Relaxed structures: Fd-3m Si(111) on P21/m PbTi3O7(001)

2 cells of Si(111) on 1 of PbTi3O7(001), with [10-1] along [010]; the film is strained by −0.8% and −1.0% in the plane and +0.6% along its normal. The learned potential PET-MAD placed the film on the substrate, for up to three pairs of terminations. DFT then relaxed up to 6 Å on each side of the interface, with the rest of the substrate held and the rest of the film rigid, and the same atoms of each slab alone.

The interface (H2O28Pb4Si32Ti12), relaxed in r2SCAN+rVV10:
78
Lattice="3.8079 0 0 0 6.5848 0 0 0 60.48" pbc="T T F"
O 0.955 0.889 6.883
O 0.955 3.872 7.362
Ti 0.956 5.826 7.61
O 2.858 5.766 7.903
Ti 0.956 2.302 8.16
O 2.858 1.983 8.742
O 0.954 6.561 9.369
Ti 2.859 6.417 9.778
O 0.954 2.863 10.159
O 2.86 4.82 10.492
Ti 2.854 2.895 10.625
O 2.855 0.94 11.289
O 2.856 3.151 12.449
Pb 0.952 4.875 12.699
Ti 2.856 1.275 13.23
O 0.952 1.482 13.518
O 2.856 6.071 13.719
O 0.952 4.048 14.887
O 2.856 2.053 15.089
Ti 0.952 2.26 15.376
Pb 2.856 5.244 15.907
O 0.952 0.384 16.157
O 0.952 2.64 17.331
Ti 0.952 0.667 17.955
O 0.952 5.335 18.244
O 2.856 0.746 18.359
Ti 0.952 3.701 18.924
O 2.856 3.442 19.385
O 0.952 1.618 19.834
Ti 2.856 1.359 20.295
O 0.952 4.314 20.86
O 2.856 6.31 20.975
Ti 2.856 4.393 21.264
O 2.856 2.434 21.86
O 2.857 4.634 23.066
Pb 0.953 6.32 23.367
Ti 2.857 2.747 23.826
O 2.857 0.975 24.146
O 0.953 2.957 24.222
O 2.857 3.488 25.707
O 0.953 5.565 25.856
Ti 0.953 3.736 26.012
Pb 2.857 0.297 26.723
O 0.954 2.709 27.578
Si 0.956 2.609 29.253
Si 2.861 5.801 29.283
Si 2.86 1.451 30.04
Si 0.957 4.772 30.13
Si 2.861 1.506 32.411
Si 0.957 4.78 32.465
Si 0.957 0.405 33.226
Si 2.861 3.686 33.249
Si 0.957 0.396 35.591
Si 2.861 3.688 35.591
Si 0.958 2.593 36.392
Si 2.862 5.885 36.392
Si 0.957 2.591 38.745
Si 2.861 5.883 38.745
Si 2.862 1.496 39.545
Si 0.958 4.788 39.545
Si 2.861 1.494 41.899
Si 0.957 4.786 41.899
Si 0.958 0.398 42.699
Si 2.862 3.69 42.699
Si 0.957 0.396 45.053
Si 2.861 3.688 45.053
Si 0.958 2.593 45.853
Si 2.862 5.885 45.853
Si 0.958 2.589 48.198
Si 2.862 5.881 48.198
Si 2.862 1.492 48.995
Si 0.958 4.784 48.995
Si 2.854 1.487 51.343
Si 0.95 4.779 51.343
Si 0.951 0.39 52.114
Si 2.855 3.683 52.114
H 0.95 0.388 53.608
H 2.854 3.68 53.608

The strained slab of Fd-3m Si(111) alone (H2Si32), relaxed in r2SCAN+rVV10:
34
Lattice="3.8079 0 0 0 6.5848 0 0 0 38.4" pbc="T T F"
Si 0.954 2.598 7.139
Si 2.858 5.89 7.133
Si 2.858 1.502 7.764
Si 0.954 4.796 7.764
Si 2.865 1.489 10.137
Si 0.961 4.781 10.137
Si 0.961 0.391 10.926
Si 2.865 3.684 10.926
Si 0.964 0.396 13.287
Si 2.868 3.689 13.287
Si 0.965 2.594 14.088
Si 2.869 5.886 14.088
Si 0.964 2.591 16.441
Si 2.868 5.884 16.441
Si 2.869 1.496 17.242
Si 0.965 4.788 17.242
Si 2.868 1.494 19.595
Si 0.964 4.786 19.595
Si 0.965 0.399 20.395
Si 2.869 3.691 20.395
Si 0.964 0.396 22.749
Si 2.868 3.689 22.749
Si 0.965 2.594 23.549
Si 2.869 5.886 23.549
Si 0.964 2.589 25.895
Si 2.868 5.881 25.895
Si 2.869 1.492 26.691
Si 0.965 4.785 26.691
Si 2.86 1.487 29.039
Si 0.956 4.78 29.039
Si 0.957 0.391 29.81
Si 2.861 3.683 29.81
H 0.957 0.388 31.304
H 2.861 3.68 31.304

The interface (H2O28Pb4Si32Ti12), relaxed in r2SCAN+rVV10:
78
Lattice="3.8079 0 0 0 6.5848 0 0 0 60.48" pbc="T T F"
O 2.854 1.172 7.067
Pb 0.947 2.668 7.319
O 2.854 4.562 8.226
Ti 2.851 6.394 8.273
O 0.948 6.572 8.564
O 0.948 2.515 9.631
O 2.852 0.556 10.089
Ti 0.949 0.778 10.356
Pb 2.853 3.824 10.477
O 0.948 5.472 11.079
O 0.949 1.133 12.251
Ti 0.952 5.727 12.872
O 0.952 3.81 13.16
O 2.856 5.806 13.276
Ti 0.952 2.176 13.84
O 2.856 1.917 14.302
O 0.952 0.093 14.75
Ti 2.856 6.419 15.212
O 0.952 2.789 15.776
O 2.856 4.785 15.892
Ti 2.856 2.868 16.18
O 2.856 0.895 16.804
O 2.856 3.151 17.978
Pb 0.952 4.875 18.229
Ti 2.856 1.275 18.76
O 0.952 1.482 19.047
O 2.856 6.071 19.248
O 0.952 4.048 20.417
O 2.856 2.053 20.618
Ti 0.952 2.26 20.905
Pb 2.856 5.244 21.436
O 0.952 0.384 21.687
O 0.97 2.622 22.855
Ti 0.951 0.681 23.475
O 0.961 5.338 23.73
O 2.855 0.738 23.919
Ti 0.976 3.727 24.453
O 2.892 3.445 24.933
O 0.947 1.627 25.368
Ti 2.849 1.399 25.811
O 1.001 4.371 26.294
O 2.84 6.386 26.604
Ti 2.983 4.549 26.78
O 2.712 2.507 27.434
Si 2.421 2.061 29.057
Si 0.255 5.178 29.119
Si 0.48 0.848 29.749
Si 2.172 4.164 30.033
Si 0.427 0.885 32.157
Si 2.248 4.172 32.345
Si 2.32 6.396 33.032
Si 0.353 3.048 33.066
Si 0.381 3.071 35.404
Si 2.285 6.363 35.404
Si 2.286 1.976 36.204
Si 0.382 5.268 36.204
Si 2.285 1.973 38.558
Si 0.381 5.266 38.558
Si 0.382 0.878 39.358
Si 2.286 4.17 39.358
Si 0.381 0.876 41.711
Si 2.285 4.168 41.711
Si 0.382 3.073 42.512
Si 2.286 6.365 42.512
Si 0.381 3.071 44.865
Si 2.285 6.363 44.865
Si 2.286 1.976 45.666
Si 0.382 5.268 45.666
Si 2.285 1.971 48.011
Si 0.381 5.263 48.011
Si 0.382 0.874 48.808
Si 2.286 4.167 48.808
Si 0.373 0.869 51.156
Si 2.277 4.162 51.156
Si 0.374 3.065 51.926
Si 2.278 6.357 51.926
H 0.374 3.062 53.42
H 2.278 6.355 53.42
